Relaxed crystal structures

SrCu3O3 (I-4m2), relaxed in r2SCAN:
{"group": "I-4m2", "cell": {"a": 3.685, "c": 15.569}, "sites": [["Sr", "2a", 0, 0, 0], ["Cu", "2c", 0, 0.5, 0.25], ["Cu", "4e", 0, 0, 0.3711], ["O", "2b", 0, 0, 0.5], ["O", "4f", 0, 0.5, 0.1336]]}

SrCu3O3 (Amm2), relaxed in r2SCAN:
{"group": "Amm2", "cell": {"a": 3.607, "b": 5.149, "c": 11.783}, "sites": [["Sr", "2a", 0, 0, 0], ["Cu", "2b", 0.5, 0, 0.4296], ["Cu", "4e", 0.5, 0.2487, 0.7472], ["O", "2a", 0, 0, 0.4619], ["O", "2b", 0.5, 0, 0.1397], ["O", "2b", 0.5, 0, 0.8543]]}

SrCu3O3 (Cmmm), relaxed in r2SCAN:
{"group": "Cmmm", "cell": {"a": 3.884, "b": 133.631, "c": 3.49}, "sites": [["Cu", "2a", 0, 0, 0], ["Cu", "2c", 0.5, 0, 0.5], ["Cu", "4i", 0, 0.4871, 0], ["Cu", "4j", 0, 0.0129, 0.5], ["Cu", "4i", 0, 0.0262, 0], ["Cu", "4j", 0, 0.4745, 0.5], ["Cu", "4i", 0, 0.4602, 0], ["O", "4i", 0, 0.0404, 0], ["O", "4i", 0, 0.4449, 0], ["Sr", "4j", 0, 0.0551, 0.5], ["Cu", "4i", 0, 0.4307, 0], ["O", "4i", 0, 0.0698, 0], ["Cu", "4i", 0, 0.084, 0], ["O", "4i", 0, 0.4165, 0], ["O", "4i", 0, 0.0983, 0], ["Sr", "4j", 0, 0.4017, 0.5], ["Cu", "4i", 0, 0.1126, 0], ["O", "4i", 0, 0.3869, 0], ["Cu", "4i", 0, 0.3727, 0], ["O", "4i", 0, 0.1269, 0], ["O", "4i", 0, 0.3583, 0], ["Sr", "4j", 0, 0.1417, 0.5], ["Cu", "4i", 0, 0.344, 0], ["O", "4i", 0, 0.1564, 0], ["Cu", "4i", 0, 0.1707, 0], ["O", "4i", 0, 0.3298, 0], ["O", "4i", 0, 0.185, 0], ["Sr", "4j", 0, 0.315, 0.5], ["Cu", "4i", 0, 0.1993, 0], ["O", "4i", 0, 0.3002, 0], ["Cu", "4i", 0, 0.286, 0], ["O", "4i", 0, 0.2135, 0], ["O", "4i", 0, 0.2717, 0], ["Sr", "4j", 0, 0.2283, 0.5], ["Cu", "4i", 0, 0.2573, 0], ["O", "4i", 0, 0.2431, 0]]}

SrCu3O3 (P1), relaxed in r2SCAN:
{"group": "P1", "cell": {"a": 6.827, "b": 6.066, "c": 6.739, "alpha": 59.06, "beta": 60.67, "gamma": 88.88}, "sites": [["Sr", "1a", 0.01, 0.92, 0.03], ["Sr", "1a", 0.382, 0.3763, 0.118], ["Cu", "1a", 0.5359, 0.3392, 0.5623], ["Cu", "1a", 0.8947, 0.4168, 0.0256], ["Cu", "1a", 0.5452, 0.8898, 0.0665], ["Cu", "1a", 0.4646, 0.8332, 0.5444], ["Cu", "1a", 0.86, 0.971, 0.5958], ["Cu", "1a", 0.8775, 0.4493, 0.612], ["O", "1a", 0.6665, 0.1118, 0.1648], ["O", "1a", 0.733, 0.7151, 0.591], ["O", "1a", 0.648, 0.5848, 0.1938], ["O", "1a", 0.3821, 0.1008, 0.9394], ["O", "1a", 0.1827, 0.6254, 0.8855], ["O", "1a", 0.0323, 0.2087, 0.5834]]}

SrCu3O3 (C2/m), relaxed in r2SCAN:
{"group": "C2/m", "cell": {"a": 133.823, "b": 3.879, "c": 3.475, "beta": 90.41}, "sites": [["Cu", "2a", 0, 0, 0], ["Cu", "2d", 0, 0.5, 0.5], ["Cu", "4i", 0.513, 0, 0.0043], ["Cu", "4i", 0.013, 0, 0.5039], ["Cu", "4i", 0.0264, 0, 0.007], ["Cu", "4i", 0.5256, 0, 0.5086], ["O", "4i", 0.0406, 0, 1.0231], ["Cu", "4i", 0.5396, 0, 1.0223], ["Cu", "4i", 0.0548, 0, 0.9532], ["O", "4i", 0.5543, 0, 0.9491], ["O", "4i", 0.0692, 0, 0.9436], ["Sr", "4i", 0.5689, 0, 0.4495], ["Cu", "4i", 0.0837, 0, 0.9526], ["O", "4i", 0.5837, 0, 0.9543], ["O", "4i", 0.0983, 0, 0.9576], ["Sr", "4i", 0.5985, 0, 0.4576], ["Cu", "4i", 0.1126, 0, 0.9616], ["O", "4i", 0.6132, 0, 0.9618], ["O", "4i", 0.1269, 0, 0.9656], ["Cu", "4i", 0.6274, 0, 0.9658], ["O", "4i", 0.6417, 0, 0.9698], ["Sr", "4i", 0.1417, 0, 0.4697], ["Cu", "4i", 0.656, 0, 0.9737], ["O", "4i", 0.1565, 0, 0.9739], ["O", "4i", 0.6702, 0, 0.9777], ["Cu", "4i", 0.1707, 0, 0.9778], ["O", "4i", 0.185, 0, 0.9818], ["Sr", "4i", 0.685, 0, 0.4818], ["Cu", "4i", 0.1993, 0, 0.9858], ["O", "4i", 0.6998, 0, 0.986], ["O", "4i", 0.2135, 0, 0.9898], ["Cu", "4i", 0.714, 0, 0.99], ["O", "4i", 0.7283, 0, 0.9939], ["Sr", "4i", 0.2283, 0, 0.4939], ["Cu", "4i", 0.7427, 0, 0.9979], ["O", "4i", 0.2431, 0, 0.9981]]}

SrCu3O3 (P6122), relaxed in r2SCAN:
{"group": "P6_122", "cell": {"a": 6.834, "c": 15.125}, "sites": [["Sr", "6a", 0.4395, 0, 0], ["Cu", "6b", 0.5099, 0.0198, 0.25], ["Cu", "12c", 0.0729, 0.2313, 0.9716], ["O", "6b", 0.817, 0.634, 0.25], ["O", "12c", 0.04, 0.3556, 0.1757]]}
